Relaxed structures from a DFT study of CuI (P63mc)

They can include metastable forms and reference structures, such as a clean host or a free molecule. Learned potentials proposed many of the starting structures, and made any amorphous part.

A crystal (6 Cu and 6 I atoms), relaxed in rev-vdW-DF2:
12
Lattice="4.1302 0 0 -2.0651 3.5768 0 0 0 21.7604" pbc="T T T"
Cu 0 2.385 1.127
Cu 0 0 2.48
I 0 2.385 3.73
I 0 0 7.15
Cu 0 2.385 8.401
Cu 0 0 9.749
I 0 2.385 11.001
I 0 0 14.397
Cu 2.065 1.192 15.643
Cu 0 0 16.996
I 2.065 1.192 18.246
I 0 0 21.642

A crystal (CuI), relaxed in rev-vdW-DF2:
{"group": "P6_3mc", "cell": {"a": 4.131, "c": 14.486}, "sites": [["Cu", "2a", 0, 0, 0.3283], ["Cu", "2b", "1/3", "2/3", 0.9218], ["I", "2a", 0, 0, 0.0077], ["I", "2b", "1/3", "2/3", 0.7421]]}

A crystal (1 Cu and 1 I atoms), relaxed in rev-vdW-DF2:
2
Lattice="0 3.0188 3.0188 3.0188 0 3.0188 3.0188 3.0188 0" pbc="T T T"
Cu 0 0 0
I 4.528 4.528 4.528
